Relaxed crystal structures

Cu2NiTe2 (P21/m), relaxed in r2SCAN:
{"group": "P2_1/m", "cell": {"a": 7.919, "b": 3.969, "c": 6.005, "beta": 90.95}, "sites": [["Cu", "2e", 0.3813, 0.25, -0.0059], ["Ni", "2e", 0.8789, 0.25, 0.0038], ["Cu", "2e", 0.1376, 0.25, 0.2755], ["Te", "2e", 0.1219, 0.25, 0.7274], ["Te", "2e", 0.6255, 0.25, 0.7157]]}

Cu4Au2Te (P4/nmm), relaxed in r2SCAN:
{"group": "P4/nmm", "origin": 1, "cell": {"a": 4.094, "c": 13.006}, "sites": [["Cu", "2a", 0, 0, 0], ["Au", "2c", 0, 0.5, 0.1369], ["Au", "2c", 0, 0.5, 0.8701], ["Cu", "4f", 0, 0, 0.2706], ["Cu", "2c", 0, 0.5, 0.3848], ["Te", "2c", 0, 0.5, 0.5952]]}

Cu5Au3Te (P4/nmm), relaxed in r2SCAN:
{"group": "P4/nmm", "origin": 1, "cell": {"a": 4.148, "c": 16.075}, "sites": [["Au", "2c", 0, 0.5, -0.0002], ["Cu", "4f", 0, 0, 0.1049], ["Au", "2c", 0, 0.5, 0.213], ["Au", "2c", 0, 0.5, 0.7936], ["Cu", "4f", 0, 0, 0.3181], ["Cu", "2c", 0, 0.5, 0.4071], ["Te", "2c", 0, 0.5, 0.5761]]}

Cu4Au4Te (P4/nmm), relaxed in r2SCAN:
{"group": "P4/nmm", "origin": 1, "cell": {"a": 4.054, "c": 17.611}, "sites": [["Cu", "2c", 0, 0.5, 0.0002], ["Au", "4f", 0, 0, 0.1002], ["Cu", "2c", 0, 0.5, 0.2012], ["Cu", "2c", 0, 0.5, 0.7992], ["Au", "4f", 0, 0, 0.3008], ["Cu", "2c", 0, 0.5, 0.4102], ["Te", "2c", 0, 0.5, 0.5639]]}

Cu5Au3Te (Cmcm), relaxed in r2SCAN:
{"group": "Cmcm", "cell": {"a": 3.573, "b": 41.171, "c": 3.987}, "sites": [["Au", "4c", 0, 0.0244, 0.25], ["Au", "4c", 0, 0.9261, 0.25], ["Au", "4c", 0, 0.1232, 0.25], ["Cu", "4c", 0, 0.475, 0.25], ["Cu", "4c", 0, 0.5738, 0.25], ["Cu", "4c", 0, 0.3761, 0.25], ["Cu", "4c", 0, 0.833, 0.25], ["Cu", "4c", 0, 0.6713, 0.25], ["Te", "4c", 0, 0.2879, 0.25]]}

Cu5Au3Te (Cmcm), relaxed in r2SCAN:
{"group": "Cmcm", "cell": {"a": 3.727, "b": 39.954, "c": 3.906}, "sites": [["Au", "4c", 0, 0.0252, 0.25], ["Au", "4c", 0, 0.9252, 0.25], ["Au", "4c", 0, 0.1255, 0.25], ["Cu", "4c", 0, 0.4753, 0.25], ["Cu", "4c", 0, 0.5755, 0.25], ["Cu", "4c", 0, 0.3752, 0.25], ["Cu", "4c", 0, 0.8287, 0.25], ["Cu", "4c", 0, 0.6712, 0.25], ["Te", "4c", 0, 0.2149, 0.25]]}
